Relaxed surfaces of FeBe12 (I4/mmm)

Miller indices refer to the conventional cell with roughly a = 7.2 Å, c = 4.1 Å. A slab's termination, or an adsorbate's site, needn't be the most stable one. Unless it was free, the lattice is the bulk crystal's, which may come from another functional.

A (110) slab (144 Be and 12 Fe atoms), relaxed in r2SCAN:
156
Lattice="8.2014 0 0 0 10.1554 0 0 0 29.3731" pbc="T T F"
Be 3.132 0 7.149
Be 7.233 0 7.149
Be 0.946 0 7.17
Be 5.047 0 7.17
Be 4.095 1.856 7.806
Be 8.196 1.856 7.806
Be 4.095 8.3 7.806
Be 8.196 8.3 7.806
Be 2.059 3.275 7.928
Be 6.159 3.275 7.928
Be 2.059 6.881 7.928
Be 6.159 6.881 7.928
Be 2.048 1.063 8.522
Be 6.148 1.063 8.522
Be 0.003 4.02 8.5
Be 4.104 4.02 8.5
Be 0.003 6.135 8.5
Be 4.104 6.135 8.5
Be 2.048 9.092 8.522
Be 6.148 9.092 8.522
Be 1.021 2.53 9.593
Be 3.089 2.525 9.594
Be 5.121 2.53 9.593
Be 7.189 2.525 9.594
Fe 2.049 5.078 9.635
Fe 6.15 5.078 9.635
Be 1.021 7.625 9.593
Be 3.089 7.631 9.594
Be 5.121 7.625 9.593
Be 7.189 7.631 9.594
Fe 0.007 0 9.731
Fe 4.108 0 9.731
Be 2.051 1.064 10.669
Be 6.152 1.064 10.669
Be 0 4.009 10.659
Be 4.1 4.009 10.659
Be 0 6.146 10.659
Be 4.1 6.146 10.659
Be 2.051 9.091 10.669
Be 6.152 9.091 10.669
Be 2.05 3.322 11.347
Be 6.15 3.322 11.347
Be 2.05 6.834 11.347
Be 6.15 6.834 11.347
Be 0.014 1.758 11.359
Be 4.114 1.758 11.359
Be 0.014 8.397 11.359
Be 4.114 8.397 11.359
Be 1.026 0 12.141
Be 3.089 0 12.127
Be 5.127 0 12.141
Be 7.19 0 12.127
Be 1.021 5.078 12.142
Be 3.07 5.078 12.137
Be 5.121 5.078 12.142
Be 7.171 5.078 12.137
Be 2.049 1.767 12.923
Be 6.15 1.767 12.923
Be 4.094 3.307 12.915
Be 8.195 3.307 12.915
Be 4.094 6.848 12.915
Be 8.195 6.848 12.915
Be 2.049 8.388 12.923
Be 6.15 8.388 12.923
Be -0.001 1.076 13.612
Be 4.1 1.076 13.612
Be 2.048 4.003 13.61
Be 6.148 4.003 13.61
Be 2.048 6.152 13.61
Be 6.148 6.152 13.61
Be -0.001 9.08 13.612
Be 4.1 9.08 13.612
Fe 2.044 0 14.687
Fe 6.145 0 14.687
Be 1.019 2.546 14.687
Be 3.072 2.541 14.687
Be 5.119 2.546 14.687
Be 7.173 2.541 14.687
Fe 4.094 5.078 14.687
Fe 8.195 5.078 14.687
Be 1.019 7.609 14.687
Be 3.072 7.615 14.687
Be 5.119 7.609 14.687
Be 7.173 7.615 14.687
Be -0.001 1.076 15.761
Be 4.1 1.076 15.761
Be 2.048 4.003 15.763
Be 6.148 4.003 15.763
Be 2.048 6.152 15.763
Be 6.148 6.152 15.763
Be -0.001 9.08 15.761
Be 4.1 9.08 15.761
Be 2.049 1.767 16.45
Be 6.15 1.767 16.45
Be 4.094 3.307 16.458
Be 8.195 3.307 16.458
Be 4.094 6.848 16.458
Be 8.195 6.848 16.458
Be 2.049 8.388 16.45
Be 6.15 8.388 16.45
Be 1.026 0 17.233
Be 3.089 0 17.247
Be 5.127 0 17.233
Be 7.19 0 17.247
Be 1.021 5.078 17.231
Be 3.07 5.078 17.236
Be 5.121 5.078 17.231
Be 7.171 5.078 17.236
Be 0.014 1.758 18.014
Be 4.114 1.758 18.014
Be 2.05 3.322 18.026
Be 6.15 3.322 18.026
Be 2.05 6.834 18.026
Be 6.15 6.834 18.026
Be 0.014 8.397 18.014
Be 4.114 8.397 18.014
Be 2.051 1.064 18.704
Be 6.152 1.064 18.704
Be 0 4.009 18.714
Be 4.1 4.009 18.714
Be 0 6.146 18.714
Be 4.1 6.146 18.714
Be 2.051 9.091 18.704
Be 6.152 9.091 18.704
Fe 0.007 0 19.642
Fe 4.108 0 19.642
Fe 2.049 5.078 19.738
Fe 6.15 5.078 19.738
Be 1.021 2.53 19.78
Be 3.089 2.525 19.779
Be 5.121 2.53 19.78
Be 7.189 2.525 19.779
Be 1.021 7.625 19.78
Be 3.089 7.631 19.779
Be 5.121 7.625 19.78
Be 7.189 7.631 19.779
Be 2.048 1.063 20.851
Be 6.148 1.063 20.851
Be 0.003 4.02 20.873
Be 4.104 4.02 20.873
Be 0.003 6.135 20.873
Be 4.104 6.135 20.873
Be 2.048 9.092 20.851
Be 6.148 9.092 20.851
Be 2.059 3.275 21.445
Be 6.159 3.275 21.445
Be 2.059 6.881 21.445
Be 6.159 6.881 21.445
Be 4.095 1.856 21.567
Be 8.196 1.856 21.567
Be 4.095 8.3 21.567
Be 8.196 8.3 21.567
Be 0.946 0 22.204
Be 3.132 0 22.224
Be 5.047 0 22.204
Be 7.233 0 22.224

A (101) slab (144 Be and 12 Fe atoms), relaxed in r2SCAN with the first 52 atoms held:
156
Lattice="8.2693 0 0 0 14.3619 0 0 0 23.7985" pbc="T T F"
Be 3.895 0 10.631
Be 8.03 3.59 10.631
Be 3.895 7.181 10.631
Be 8.03 10.771 10.631
Be 0.122 0 10.838
Be 4.257 3.59 10.838
Be 0.122 7.181 10.838
Be 4.257 10.771 10.838
Be 5.219 1.525 11.387
Be 3.152 1.795 11.387
Be 7.286 1.795 11.387
Be 1.084 2.066 11.387
Be 1.084 5.115 11.387
Be 3.152 5.386 11.387
Be 7.286 5.386 11.387
Be 5.219 5.656 11.387
Be 5.219 8.706 11.387
Be 3.152 8.976 11.387
Be 7.286 8.976 11.387
Be 1.084 9.247 11.387
Be 1.084 12.296 11.387
Be 3.152 12.567 11.387
Be 7.286 12.567 11.387
Be 5.219 12.837 11.387
Be 2.047 0 11.937
Be 6.181 3.59 11.937
Be 2.047 7.181 11.937
Be 6.181 10.771 11.937
Be 6.543 0 12.143
Be 2.408 3.59 12.143
Be 6.543 7.181 12.143
Be 2.408 10.771 12.143
Fe 4.202 0 13.167
Be 0.068 1.108 13.167
Be 2.135 1.795 13.167
Be 6.27 1.795 13.167
Be 4.202 2.482 13.167
Fe 0.068 3.59 13.167
Be 4.202 4.699 13.167
Be 2.135 5.386 13.167
Be 6.27 5.386 13.167
Be 0.068 6.073 13.167
Fe 4.202 7.181 13.167
Be 0.068 8.289 13.167
Be 2.135 8.976 13.167
Be 6.27 8.976 13.167
Be 4.202 9.663 13.167
Fe 0.068 10.771 13.167
Be 4.202 11.88 13.167
Be 2.135 12.567 13.167
Be 6.27 12.567 13.167
Be 0.068 13.254 13.167
Be 2.082 3.595 7.327
Be 6.217 7.177 7.327
Be 2.082 10.776 7.327
Be 6.217 14.358 7.327
Be 2.104 0.001 7.565
Be 6.239 3.589 7.565
Be 2.104 7.182 7.565
Be 6.239 10.77 7.565
Be 7.245 1.737 7.777
Be 1.107 1.837 7.8
Be 5.241 1.754 7.8
Be 3.11 1.854 7.777
Be 1.106 5.347 7.799
Be 3.108 5.33 7.779
Be 5.241 5.425 7.799
Be 7.243 5.442 7.779
Be 5.241 8.935 7.8
Be 7.245 8.918 7.777
Be 1.107 9.018 7.8
Be 3.11 9.035 7.777
Be 1.106 12.528 7.799
Be 3.108 12.511 7.779
Be 5.241 12.606 7.799
Be 7.243 12.623 7.779
Be 4.122 -0.001 8.348
Be 8.257 3.591 8.348
Be 4.122 7.18 8.348
Be 8.257 10.772 8.348
Be 0.118 0.001 8.418
Be 4.253 3.59 8.418
Be 0.118 7.181 8.418
Be 4.253 10.771 8.418
Be 0.018 1.792 9.582
Be 4.153 1.798 9.582
Be 6.214 4.7 9.643
Be 0.019 5.388 9.578
Be 4.154 5.383 9.578
Be 2.08 6.072 9.643
Be 0.018 8.973 9.582
Be 4.153 8.979 9.582
Be 6.214 11.881 9.643
Be 0.019 12.569 9.578
Be 4.154 12.564 9.578
Be 2.08 13.253 9.643
Be 2.079 1.114 9.651
Be 6.214 2.477 9.651
Fe 2.115 3.595 9.679
Fe 6.249 7.176 9.679
Be 2.079 8.295 9.651
Be 6.214 9.658 9.651
Fe 2.115 10.776 9.679
Fe 6.249 14.357 9.679
Be 1.834 0 14.141
Be 5.968 3.59 14.141
Be 1.834 7.181 14.141
Be 5.968 10.771 14.141
Be 2.254 3.594 14.451
Be 6.388 7.178 14.451
Be 2.254 10.775 14.451
Be 6.388 14.359 14.451
Be 3.217 1.461 14.985
Be 1.127 1.752 14.98
Be 5.262 1.839 14.98
Be 7.351 2.13 14.985
Be 7.354 5.053 14.983
Be 5.264 5.343 14.976
Be 1.129 5.428 14.976
Be 3.219 5.718 14.983
Be 3.217 8.642 14.985
Be 1.127 8.933 14.98
Be 5.262 9.02 14.98
Be 7.351 9.31 14.985
Be 7.354 12.234 14.983
Be 5.264 12.524 14.976
Be 1.129 12.609 14.976
Be 3.219 12.899 14.983
Be 8.221 0.005 15.609
Be 4.087 3.586 15.609
Be 8.221 7.186 15.609
Be 4.087 10.767 15.609
Be 0.449 3.594 15.868
Be 4.584 7.177 15.868
Be 0.449 10.775 15.868
Be 4.584 14.358 15.868
Fe 2.13 0.011 16.485
Fe 6.265 3.579 16.485
Fe 2.13 7.192 16.485
Fe 6.265 10.76 16.485
Be 6.371 1.09 16.605
Be 2.236 2.5 16.605
Be 2.246 4.68 16.594
Be 6.38 6.091 16.594
Be 6.371 8.271 16.605
Be 2.236 9.681 16.605
Be 2.246 11.861 16.594
Be 6.38 13.272 16.594
Be 0.181 1.734 16.861
Be 4.316 1.856 16.861
Be 4.332 5.313 16.864
Be 0.197 5.459 16.864
Be 0.181 8.915 16.861
Be 4.316 9.037 16.861
Be 4.332 12.494 16.864
Be 0.197 12.64 16.864

A (310) slab (240 Be and 20 Fe atoms), relaxed in r2SCAN with the first 104 atoms held:
260
Lattice="8.2014 0 0 0 22.7081 0 0 0 25.4546" pbc="T T F"
Be 2.05 0.824 10.608
Be 6.151 0.824 10.608
Be 0 12.179 10.608
Be 4.101 12.179 10.608
Be 2.05 11.27 10.911
Be 6.151 11.27 10.911
Be 0 22.624 10.911
Be 4.101 22.624 10.911
Be 0 6.33 10.95
Be 4.101 6.33 10.95
Be 2.05 17.684 10.95
Be 6.151 17.684 10.95
Be 1.025 4.542 11.261
Be 3.076 4.542 11.261
Be 5.126 4.542 11.261
Be 7.176 4.542 11.261
Be 1.025 15.896 11.261
Be 3.076 15.896 11.261
Be 5.126 15.896 11.261
Be 7.176 15.896 11.261
Be 2.05 2.753 11.572
Be 6.151 2.753 11.572
Be 2.05 9.167 11.612
Be 6.151 9.167 11.612
Be 0 14.107 11.572
Be 4.101 14.107 11.572
Be 0 20.521 11.612
Be 4.101 20.521 11.612
Be 0 8.259 11.915
Be 4.101 8.259 11.915
Be 2.05 19.613 11.915
Be 6.151 19.613 11.915
Be 0 10.569 12.312
Be 4.101 10.569 12.312
Be 2.05 21.923 12.312
Be 6.151 21.923 12.312
Be 1.025 1.135 12.397
Be 3.076 1.135 12.397
Be 5.126 1.135 12.397
Be 7.176 1.135 12.397
Fe 2.05 6.812 12.397
Fe 6.151 6.812 12.397
Be 1.025 12.489 12.397
Be 3.076 12.489 12.397
Be 5.126 12.489 12.397
Be 7.176 12.489 12.397
Fe 0 18.167 12.397
Fe 4.101 18.167 12.397
Be 0 3.056 12.481
Be 4.101 3.056 12.481
Be 2.05 14.41 12.481
Be 6.151 14.41 12.481
Be 0 5.366 12.879
Be 4.101 5.366 12.879
Be 2.05 16.72 12.879
Be 6.151 16.72 12.879
Be 2.05 4.457 13.182
Be 6.151 4.457 13.182
Be 2.05 10.872 13.221
Be 6.151 10.872 13.221
Be 0 15.812 13.182
Be 4.101 15.812 13.182
Be 0 22.226 13.221
Be 4.101 22.226 13.221
Be 1.025 9.083 13.532
Be 3.076 9.083 13.532
Be 5.126 9.083 13.532
Be 7.176 9.083 13.532
Be 1.025 20.437 13.532
Be 3.076 20.437 13.532
Be 5.126 20.437 13.532
Be 7.176 20.437 13.532
Be 0 7.295 13.843
Be 4.101 7.295 13.843
Be 2.05 18.649 13.843
Be 6.151 18.649 13.843
Be 2.05 2.355 13.882
Be 6.151 2.355 13.882
Be 0 13.709 13.882
Be 4.101 13.709 13.882
Be 0 1.446 14.185
Be 4.101 1.446 14.185
Be 2.05 12.8 14.185
Be 6.151 12.8 14.185
Be 0 3.757 14.583
Be 4.101 3.757 14.583
Be 2.05 15.111 14.583
Be 6.151 15.111 14.583
Fe 2.05 0 14.667
Fe 6.151 0 14.667
Be 1.025 5.677 14.667
Be 3.076 5.677 14.667
Be 5.126 5.677 14.667
Be 7.176 5.677 14.667
Fe 0 11.354 14.667
Fe 4.101 11.354 14.667
Be 1.025 17.031 14.667
Be 3.076 17.031 14.667
Be 5.126 17.031 14.667
Be 7.176 17.031 14.667
Be 2.05 7.597 14.752
Be 6.151 7.597 14.752
Be 0 18.951 14.752
Be 4.101 18.951 14.752
Be 4.089 11.287 7.195
Be 8.19 11.287 7.195
Be 2.062 22.641 7.195
Be 6.163 22.641 7.195
Be 2.055 10.19 7.405
Be 6.156 10.19 7.405
Be 4.096 21.544 7.405
Be 8.196 21.544 7.405
Be 4.097 1.357 7.729
Be 8.198 1.357 7.729
Be 2.054 12.711 7.729
Be 6.154 12.711 7.729
Be 0.998 3.294 7.791
Be 3.084 3.301 7.769
Be 5.099 3.294 7.791
Be 7.185 3.301 7.769
Be 1.052 14.648 7.791
Be 5.153 14.648 7.791
Be 3.067 14.655 7.769
Be 7.167 14.655 7.769
Be 2.021 5.253 7.954
Be 6.122 5.253 7.954
Be 0.029 16.607 7.954
Be 4.13 16.607 7.954
Be 2.048 7.793 8.159
Be 6.148 7.793 8.159
Fe 0.007 9.175 8.22
Fe 4.108 9.175 8.22
Be 0.003 19.147 8.159
Be 4.103 19.147 8.159
Fe 2.044 20.529 8.22
Fe 6.144 20.529 8.22
Be 0.014 6.795 8.532
Be 4.115 6.795 8.532
Be 2.036 18.149 8.532
Be 6.137 18.149 8.532
Be 2.046 1.694 8.634
Be 6.146 1.694 8.634
Be 0.005 13.049 8.634
Be 4.105 13.049 8.634
Be 1.019 11.27 8.985
Be 3.075 11.281 8.991
Be 5.119 11.27 8.985
Be 7.175 11.281 8.991
Be 1.032 22.624 8.985
Be 3.076 22.635 8.991
Be 5.132 22.624 8.985
Be 7.177 22.635 8.991
Be 4.098 4.655 9.27
Be 8.198 4.655 9.27
Be 2.053 16.009 9.27
Be 6.154 16.009 9.27
Be 2.052 9.55 9.39
Be 6.153 9.55 9.39
Be 4.099 20.904 9.39
Be 8.199 20.904 9.39
Be 2.048 3.62 9.608
Be 6.149 3.62 9.608
Be 0.002 14.974 9.608
Be 4.103 14.974 9.608
Be 2.05 6.027 9.931
Be 6.151 6.027 9.931
Be 0 17.381 9.931
Be 4.101 17.381 9.931
Be 1.021 7.948 10.105
Be 3.094 7.949 10.089
Be 5.121 7.948 10.105
Be 7.194 7.949 10.089
Be 1.03 19.302 10.105
Be 3.057 19.304 10.089
Be 5.13 19.302 10.105
Be 7.158 19.304 10.089
Fe 4.096 2.273 10.154
Fe 8.197 2.273 10.154
Fe 2.055 13.627 10.154
Fe 6.156 13.627 10.154
Be 0 9.875 10.33
Be 4.101 9.875 10.33
Be 2.051 21.229 10.33
Be 6.151 21.229 10.33
Be 2.051 9.977 15.172
Be 6.152 9.977 15.172
Be 4.1 21.331 15.172
Be 8.2 21.331 15.172
Be 0.002 8.993 15.479
Be 4.102 8.993 15.479
Be 2.049 20.347 15.479
Be 6.149 20.347 15.479
Be 2.052 4.081 15.552
Be 6.152 4.081 15.552
Be 4.099 15.435 15.552
Be 8.2 15.435 15.552
Be 1.024 2.276 15.784
Be 3.068 2.27 15.782
Be 5.125 2.276 15.784
Be 7.169 2.27 15.782
Be 1.026 13.63 15.784
Be 3.083 13.624 15.782
Be 5.127 13.63 15.784
Be 7.183 13.624 15.782
Be 0.003 0.511 16.16
Be 4.103 0.511 16.16
Be 4.095 6.883 16.176
Be 8.196 6.883 16.176
Be 2.048 11.865 16.16
Be 6.148 11.865 16.16
Be 2.056 18.237 16.176
Be 6.156 18.237 16.176
Be 2.05 6.036 16.44
Be 6.15 6.036 16.44
Be 0.001 17.39 16.44
Be 4.101 17.39 16.44
Fe 0.009 4.571 16.796
Fe 4.11 4.571 16.796
Fe 2.042 15.925 16.796
Fe 6.142 15.925 16.796
Be 2.058 8.32 16.924
Be 6.159 8.32 16.924
Be 4.093 19.674 16.924
Be 8.194 19.674 16.924
Be 0.995 10.285 16.991
Be 3.11 10.288 16.992
Be 5.096 10.285 16.991
Be 7.21 10.288 16.992
Be 1.055 21.639 16.991
Be 3.041 21.642 16.992
Be 5.156 21.639 16.991
Be 7.142 21.642 16.992
Be 2.051 0.889 17.086
Be 6.151 0.889 17.086
Be 0 12.243 17.086
Be 4.1 12.243 17.086
Be 2.045 3.022 17.408
Be 6.145 3.022 17.408
Be 0.006 14.376 17.408
Be 4.106 14.376 17.408
Be 4.087 2.289 17.631
Be 8.188 2.289 17.631
Be 2.064 13.643 17.631
Be 6.165 13.643 17.631
Be 0.004 8.526 17.716
Be 4.104 8.526 17.716
Be 2.047 19.88 17.716
Be 6.147 19.88 17.716
Be 1.005 6.677 18.127
Be 3.086 6.708 18.128
Be 5.106 6.677 18.127
Be 7.186 6.708 18.128
Be 1.045 18.031 18.127
Be 5.146 18.031 18.127
Be 3.065 18.062 18.128
Be 7.166 18.062 18.128
Be 2.083 4.878 18.155
Be 6.184 4.878 18.155
Be 4.068 16.232 18.155
Be 8.168 16.232 18.155

A (001) slab (144 Be and 12 Fe atoms), relaxed in r2SCAN with the first 52 atoms held:
156
Lattice="10.1554 0 0 0 10.1554 0 0 0 25.4169" pbc="T T F"
Fe 0 0 11.171
Be 4 1.078 11.171
Be 6.156 1.078 11.171
Be 1.755 1.755 11.171
Be 8.4 1.755 11.171
Be 3.322 3.322 11.171
Be 6.833 3.322 11.171
Be 1.078 4 11.171
Be 9.077 4 11.171
Fe 5.078 5.078 11.171
Be 1.078 6.156 11.171
Be 9.077 6.156 11.171
Be 3.322 6.833 11.171
Be 6.833 6.833 11.171
Be 1.755 8.4 11.171
Be 8.4 8.4 11.171
Be 4 9.077 11.171
Be 6.156 9.077 11.171
Be 2.539 0 12.196
Be 7.617 0 12.196
Be 0 2.539 12.196
Be 5.078 2.539 12.196
Be 2.539 5.078 12.196
Be 7.617 5.078 12.196
Be 0 7.617 12.196
Be 5.078 7.617 12.196
Fe 5.078 0 13.221
Be 1.078 1.078 13.221
Be 9.077 1.078 13.221
Be 3.322 1.755 13.221
Be 6.833 1.755 13.221
Be 1.755 3.322 13.221
Be 8.4 3.322 13.221
Be 4 4 13.221
Be 6.156 4 13.221
Fe 0 5.078 13.221
Be 4 6.156 13.221
Be 6.156 6.156 13.221
Be 1.755 6.833 13.221
Be 8.4 6.833 13.221
Be 3.322 8.4 13.221
Be 6.833 8.4 13.221
Be 1.078 9.077 13.221
Be 9.077 9.077 13.221
Be 2.539 0 14.246
Be 7.617 0 14.246
Be 0 2.539 14.246
Be 5.078 2.539 14.246
Be 2.539 5.078 14.246
Be 7.617 5.078 14.246
Be 0 7.617 14.246
Be 5.078 7.617 14.246
Be 3.968 1.125 7.051
Be 6.188 1.125 7.051
Be 1.11 3.953 7.051
Be 9.045 3.953 7.051
Be 1.11 6.203 7.051
Be 9.045 6.203 7.051
Be 3.968 9.03 7.051
Be 6.188 9.03 7.051
Be 1.835 1.816 7.242
Be 8.32 1.816 7.242
Be 3.242 3.262 7.242
Be 6.913 3.262 7.242
Be 3.242 6.894 7.242
Be 6.913 6.894 7.242
Be 1.835 8.339 7.242
Be 8.32 8.339 7.242
Fe 0 0 7.439
Fe 5.078 5.078 7.439
Be 2.506 0 8.019
Be 7.649 0 8.019
Be 0 2.446 7.994
Be 5.078 2.632 7.994
Be 2.572 5.078 8.019
Be 7.584 5.078 8.019
Be 5.078 7.524 7.994
Be 0 7.71 7.994
Fe 5.078 0 9.047
Fe 0 5.078 9.047
Be 3.318 1.765 9.093
Be 6.837 1.765 9.093
Be 1.76 3.313 9.093
Be 8.396 3.313 9.093
Be 1.76 6.843 9.093
Be 8.396 6.843 9.093
Be 3.318 8.39 9.093
Be 6.837 8.39 9.093
Be 1.104 1.082 9.151
Be 9.052 1.082 9.151
Be 3.974 3.996 9.151
Be 6.181 3.996 9.151
Be 3.974 6.16 9.151
Be 6.181 6.16 9.151
Be 1.104 9.073 9.151
Be 9.052 9.073 9.151
Be 2.575 0 10.13
Be 7.58 0 10.13
Be 5.078 2.515 10.122
Be 0 2.562 10.122
Be 2.502 5.078 10.13
Be 7.653 5.078 10.13
Be 0 7.593 10.122
Be 5.078 7.64 10.122
Fe 0 0 15.349
Be 4.007 1.07 15.266
Be 6.148 1.07 15.266
Be 1.76 1.757 15.329
Be 8.395 1.757 15.329
Be 3.318 3.32 15.329
Be 6.838 3.32 15.329
Be 1.07 4.007 15.266
Be 9.085 4.007 15.266
Fe 5.078 5.078 15.349
Be 1.07 6.148 15.266
Be 9.085 6.148 15.266
Be 3.318 6.835 15.329
Be 6.838 6.835 15.329
Be 1.76 8.398 15.329
Be 8.395 8.398 15.329
Be 4.007 9.085 15.266
Be 6.148 9.085 15.266
Be 2.485 0 16.325
Be 7.67 0 16.325
Be 0 2.486 16.323
Be 5.078 2.592 16.323
Be 2.592 5.078 16.325
Be 7.563 5.078 16.325
Be 5.078 7.563 16.323
Be 0 7.67 16.323
Fe 5.078 0 17.101
Fe 0 5.078 17.101
Be 3.282 1.796 17.15
Be 6.873 1.796 17.15
Be 1.795 3.281 17.15
Be 8.36 3.281 17.15
Be 1.795 6.874 17.15
Be 8.36 6.874 17.15
Be 3.282 8.359 17.15
Be 6.873 8.359 17.15
Be 1.133 1.136 17.525
Be 9.022 1.136 17.525
Be 3.945 3.941 17.525
Be 6.211 3.941 17.525
Be 3.945 6.214 17.525
Be 6.211 6.214 17.525
Be 1.133 9.019 17.525
Be 9.022 9.019 17.525
Be 3.224 0 18.258
Be 6.931 0 18.258
Be 5.078 1.863 18.255
Be 0 3.215 18.255
Be 1.853 5.078 18.258
Be 8.302 5.078 18.258
Be 0 6.941 18.255
Be 5.078 8.292 18.255

A (110) slab (144 Be and 12 Fe atoms), relaxed in r2SCAN with the first 68 atoms held:
156
Lattice="8.2014 0 0 0 10.1554 0 0 0 28.5895" pbc="T T F"
Be 0 1.755 11.364
Be 4.101 1.755 11.364
Be 2.05 3.322 11.364
Be 6.151 3.322 11.364
Be 2.05 6.833 11.364
Be 6.151 6.833 11.364
Be 0 8.4 11.364
Be 4.101 8.4 11.364
Be 1.025 0 12.148
Be 3.076 0 12.148
Be 5.126 0 12.148
Be 7.176 0 12.148
Be 1.025 5.078 12.148
Be 3.076 5.078 12.148
Be 5.126 5.078 12.148
Be 7.176 5.078 12.148
Be 2.05 1.755 12.931
Be 6.151 1.755 12.931
Be 0 3.322 12.931
Be 4.101 3.322 12.931
Be 0 6.833 12.931
Be 4.101 6.833 12.931
Be 2.05 8.4 12.931
Be 6.151 8.4 12.931
Be 0 1.078 13.608
Be 4.101 1.078 13.608
Be 2.05 4 13.608
Be 6.151 4 13.608
Be 2.05 6.156 13.608
Be 6.151 6.156 13.608
Be 0 9.077 13.608
Be 4.101 9.077 13.608
Fe 2.05 0 14.687
Fe 6.151 0 14.687
Be 1.025 2.539 14.687
Be 3.076 2.539 14.687
Be 5.126 2.539 14.687
Be 7.176 2.539 14.687
Fe 0 5.078 14.687
Fe 4.101 5.078 14.687
Be 1.025 7.617 14.687
Be 3.076 7.617 14.687
Be 5.126 7.617 14.687
Be 7.176 7.617 14.687
Be 0 1.078 15.765
Be 4.101 1.078 15.765
Be 2.05 4 15.765
Be 6.151 4 15.765
Be 2.05 6.156 15.765
Be 6.151 6.156 15.765
Be 0 9.077 15.765
Be 4.101 9.077 15.765
Be 2.05 1.755 16.442
Be 6.151 1.755 16.442
Be 0 3.322 16.442
Be 4.101 3.322 16.442
Be 0 6.833 16.442
Be 4.101 6.833 16.442
Be 2.05 8.4 16.442
Be 6.151 8.4 16.442
Be 1.025 0 17.225
Be 3.076 0 17.225
Be 5.126 0 17.225
Be 7.176 0 17.225
Be 1.025 5.078 17.225
Be 3.076 5.078 17.225
Be 5.126 5.078 17.225
Be 7.176 5.078 17.225
Be 0.958 0 7.14
Be 3.14 0 7.14
Be 5.059 0 7.14
Be 7.24 0 7.14
Be 1.092 5.078 7.14
Be 3.011 5.078 7.14
Be 5.193 5.078 7.14
Be 7.112 5.078 7.14
Be 0.002 1.83 7.803
Be 4.103 1.83 7.803
Be 2.048 3.247 7.803
Be 6.149 3.247 7.803
Be 2.048 6.908 7.803
Be 6.149 6.908 7.803
Be 0.002 8.325 7.803
Be 4.103 8.325 7.803
Be 2.05 1.066 8.511
Be 6.151 1.066 8.511
Be 0 4.011 8.511
Be 4.101 4.011 8.511
Be 0 6.144 8.511
Be 4.101 6.144 8.511
Be 2.05 9.089 8.511
Be 6.151 9.089 8.511
Be 1.025 2.539 9.584
Be 3.076 2.539 9.583
Be 5.126 2.539 9.584
Be 7.176 2.539 9.583
Be 1.025 7.617 9.584
Be 3.076 7.617 9.583
Be 5.126 7.617 9.584
Be 7.176 7.617 9.583
Fe 0.002 0 9.786
Fe 4.103 0 9.786
Fe 2.048 5.078 9.786
Fe 6.149 5.078 9.786
Be 2.047 1.064 10.671
Be 6.148 1.064 10.671
Be 0.003 4.013 10.671
Be 4.104 4.013 10.671
Be 0.003 6.142 10.671
Be 4.104 6.142 10.671
Be 2.047 9.091 10.671
Be 6.148 9.091 10.671
Be 0.004 1.754 18.005
Be 4.104 1.754 18.005
Be 2.047 3.323 18.005
Be 6.147 3.323 18.005
Be 2.047 6.832 18.005
Be 6.147 6.832 18.005
Be 0.004 8.401 18.005
Be 4.104 8.401 18.005
Be 2.047 1.064 18.715
Be 6.148 1.064 18.715
Be 0.003 4.013 18.715
Be 4.104 4.013 18.715
Be 0.003 6.142 18.715
Be 4.104 6.142 18.715
Be 2.047 9.091 18.715
Be 6.148 9.091 18.715
Fe 4.097 0 19.721
Fe 8.198 0 19.721
Fe 2.054 5.078 19.721
Fe 6.154 5.078 19.721
Be 1.025 2.539 19.764
Be 3.076 2.539 19.756
Be 5.126 2.539 19.764
Be 7.176 2.539 19.756
Be 1.025 7.617 19.764
Be 3.076 7.617 19.756
Be 5.126 7.617 19.764
Be 7.176 7.617 19.756
Be 2.047 1.056 20.892
Be 6.147 1.056 20.892
Be 0.004 4.021 20.892
Be 4.104 4.021 20.892
Be 0.004 6.134 20.892
Be 4.104 6.134 20.892
Be 2.047 9.099 20.892
Be 6.147 9.099 20.892
Be 4.09 1.869 21.476
Be 8.191 1.869 21.476
Be 2.061 3.208 21.476
Be 6.162 3.208 21.476
Be 2.061 6.947 21.476
Be 6.162 6.947 21.476
Be 4.09 8.286 21.476
Be 8.191 8.286 21.476
